Relaxed structures: monolayer GeSe on VN(100)

The learned potential PET-MAD placed the sheet on the contact. DFT then relaxed the sheet and the contact's outer planes.

The sheet on a slab of the contact (Ge10N50Se10V50), relaxed in r2SCAN+rVV10:
120
Lattice="3.7683 4.6279 0 -11.3049 9.2557 0 0 0 27.6271" pbc="T T F"
N -0.188 2.083 7.007
N -2.449 3.934 7.007
N 1.696 4.396 7.007
N -4.71 5.785 7.007
N -0.565 6.248 7.007
N -6.971 7.636 7.007
N -2.826 8.099 7.007
N -9.232 9.487 7.007
N -5.087 9.95 7.007
N -7.348 11.801 7.007
V 0 0 7.25
V -2.261 1.851 7.25
V 1.884 2.314 7.25
V -4.522 3.702 7.25
V -0.377 4.165 7.25
V -6.783 5.553 7.25
V -2.638 6.016 7.25
V -9.044 7.405 7.25
V -4.899 7.867 7.25
V -7.16 9.719 7.25
N 0 0 9.119
N -2.261 1.851 9.119
V -0.188 2.083 9.113
N 1.884 2.314 9.119
N -4.522 3.702 9.119
V -2.449 3.934 9.113
N -0.377 4.165 9.119
V 1.696 4.396 9.113
N -6.783 5.553 9.119
V -4.71 5.785 9.113
N -2.638 6.016 9.119
V -0.565 6.248 9.113
N -9.044 7.405 9.119
V -6.971 7.636 9.113
N -4.899 7.867 9.119
V -2.826 8.099 9.113
V -9.232 9.487 9.113
N -7.16 9.719 9.119
V -5.087 9.95 9.113
V -7.348 11.801 9.113
V 0 0 11.127
V -2.261 1.851 11.127
N -0.188 2.083 11.141
V 1.884 2.314 11.127
V -4.522 3.702 11.127
N -2.449 3.934 11.141
V -0.377 4.165 11.127
N 1.696 4.396 11.141
V -6.783 5.553 11.127
N -4.71 5.785 11.141
V -2.638 6.016 11.127
N -0.565 6.248 11.141
V -9.044 7.405 11.127
N -6.971 7.636 11.141
V -4.899 7.867 11.127
N -2.826 8.099 11.141
N -9.232 9.487 11.141
V -7.16 9.719 11.127
N -5.087 9.95 11.141
N -7.348 11.801 11.141
N 0 0 13.138
N -2.261 1.851 13.138
N 1.884 2.314 13.138
N -4.522 3.702 13.138
N -0.377 4.165 13.138
N -6.783 5.553 13.138
N -2.638 6.016 13.138
N -9.044 7.405 13.138
N -4.899 7.867 13.138
N -7.16 9.719 13.138
V -0.188 2.083 13.191
V -2.449 3.934 13.191
V 1.696 4.396 13.191
V -4.71 5.785 13.191
V -0.565 6.248 13.191
V -6.971 7.636 13.191
V -2.826 8.099 13.191
V -9.232 9.487 13.191
V -5.087 9.95 13.191
V -7.348 11.801 13.191
V -0.45 4.255 15.049
V -6.765 5.629 15.025
V -2.401 6.088 15.049
V -9.546 11.359 15.044
V -4.41 4.03 15.065
V 1.488 6.255 15.056
V -4.59 8.018 15.059
V -7.441 9.546 15.054
V -5.38 11.738 15.051
V -7.521 13.869 15.056
N -0.264 2.032 15.234
N -2.432 4.021 15.234
N 1.679 4.303 15.22
N -4.629 5.951 15.236
N -0.463 6.292 15.249
N -7.052 7.598 15.217
N -2.639 8.188 15.247
N -5.082 9.868 15.235
N -7.431 11.667 15.212
N -9.335 9.332 15.275
Ge -0.342 3.699 17.741
Ge -7.723 13.188 17.744
Ge -4.242 3.491 17.752
Ge -4.247 8.01 17.8
Se -2.23 1.948 17.921
Se 1.708 2.197 17.903
Ge -7.623 8.513 17.854
Se -5.804 11.563 17.944
Se -2.329 6.364 17.957
Se -6.155 6.408 18.107
Se -4.205 4.105 20.23
Se -0.333 4.263 20.24
Se 3.558 4.496 20.25
Se -4.227 8.81 20.289
Se -7.759 9.194 20.337
Ge -9.653 10.877 20.444
Ge -2.327 5.839 20.464
Ge 1.543 6.046 20.451
Ge -5.813 10.766 20.493
Ge -6.087 5.812 20.563

The sheet on a slab of the contact (Ge10N60Se10V60), relaxed in r2SCAN+rVV10:
140
Lattice="3.7683 4.6279 0 -11.3049 9.2557 0 0 0 29.7317" pbc="T T F"
N 0 0 6.987
N -2.261 1.851 6.987
N 1.884 2.314 6.987
N -4.522 3.702 6.987
N -0.377 4.165 6.987
N -6.783 5.553 6.987
N -2.638 6.016 6.987
N -9.044 7.405 6.987
N -4.899 7.867 6.987
N -7.16 9.719 6.987
V -0.188 2.083 7.228
V -2.449 3.934 7.228
V 1.696 4.396 7.228
V -4.71 5.785 7.228
V -0.565 6.248 7.228
V -6.971 7.636 7.228
V -2.826 8.099 7.228
V -9.232 9.487 7.228
V -5.087 9.95 7.228
V -7.348 11.801 7.228
V 0 0 9.064
V -2.261 1.851 9.064
N -0.188 2.083 9.129
V 1.884 2.314 9.064
V -4.522 3.702 9.064
N -2.449 3.934 9.129
V -0.377 4.165 9.064
N 1.696 4.396 9.129
V -6.783 5.553 9.064
N -4.71 5.785 9.129
V -2.638 6.016 9.064
N -0.565 6.248 9.129
V -9.044 7.405 9.064
N -6.971 7.636 9.129
V -4.899 7.867 9.064
N -2.826 8.099 9.129
N -9.232 9.487 9.129
V -7.16 9.719 9.064
N -5.087 9.95 9.129
N -7.348 11.801 9.129
N 0 0 11.134
N -2.261 1.851 11.134
N 1.884 2.314 11.134
N -4.522 3.702 11.134
N -0.377 4.165 11.134
N -6.783 5.553 11.134
N -2.638 6.016 11.134
N -9.044 7.405 11.134
N -4.899 7.867 11.134
N -7.16 9.719 11.134
V -0.188 2.083 11.239
V -2.449 3.934 11.239
V 1.696 4.396 11.239
V -4.71 5.785 11.239
V -0.565 6.248 11.239
V -6.971 7.636 11.239
V -2.826 8.099 11.239
V -9.232 9.487 11.239
V -5.087 9.95 11.239
V -7.348 11.801 11.239
V 0 0 13.135
V -2.261 1.851 13.135
V 1.884 2.314 13.135
V -4.522 3.702 13.135
V -0.377 4.165 13.135
V -6.783 5.553 13.135
V -2.638 6.016 13.135
V -9.044 7.405 13.135
V -4.899 7.867 13.135
V -7.16 9.719 13.135
N -0.188 2.083 13.23
N -2.449 3.934 13.23
N 1.696 4.396 13.23
N -4.71 5.785 13.23
N -0.565 6.248 13.23
N -6.971 7.636 13.23
N -2.826 8.099 13.23
N -9.232 9.487 13.23
N -5.087 9.95 13.23
N -7.348 11.801 13.23
N 0 0 15.228
N -2.261 1.851 15.228
N 1.884 2.314 15.228
N -4.522 3.702 15.228
N -0.377 4.165 15.228
N -6.783 5.553 15.228
N -2.638 6.016 15.228
N -9.044 7.405 15.228
N -4.899 7.867 15.228
N -7.16 9.719 15.228
V -0.188 2.083 15.334
V -2.449 3.934 15.334
V 1.696 4.396 15.334
V -4.71 5.785 15.334
V -0.565 6.248 15.334
V -6.971 7.636 15.334
V -2.826 8.099 15.334
V -9.232 9.487 15.334
V -5.087 9.95 15.334
V -7.348 11.801 15.334
V -0.191 4.327 17.147
V -1.92 2.055 17.169
V 1.949 2.656 17.17
V -2.827 5.818 17.153
V -9.037 7.498 17.163
V -5.024 7.574 17.179
V -1.069 8.16 17.156
V -11.1 9.37 17.166
V -7.19 9.453 17.162
V -3.212 9.874 17.16
N -2.409 3.924 17.315
N -0.597 6.248 17.305
N -5.194 9.834 17.313
N -7.315 11.912 17.294
N 0.011 2.242 17.384
N 1.84 4.622 17.37
N -4.854 5.559 17.378
N -7.018 7.465 17.367
N -3.013 7.891 17.397
N -9.148 9.543 17.356
Ge -9.164 11.349 19.834
Ge -5.284 11.516 19.815
Ge -1.673 1.951 19.874
Ge -5.152 7.056 19.883
Se 0.277 0.347 20.046
Ge -1.319 7.056 19.965
Se -7.167 9.791 20.003
Se -3.273 9.973 20.021
Se -3.245 5.437 20.112
Se 0.19 4.97 20.159
Se -1.643 2.72 22.341
Se 2.17 2.694 22.321
Se -9.052 7.479 22.316
Se -5.196 7.654 22.354
Se -1.427 7.721 22.463
Ge -7.187 9.247 22.532
Ge -3.321 9.399 22.55
Ge 0.259 4.366 22.616
Ge -3.248 4.672 22.628
Ge -11.032 9.066 22.551
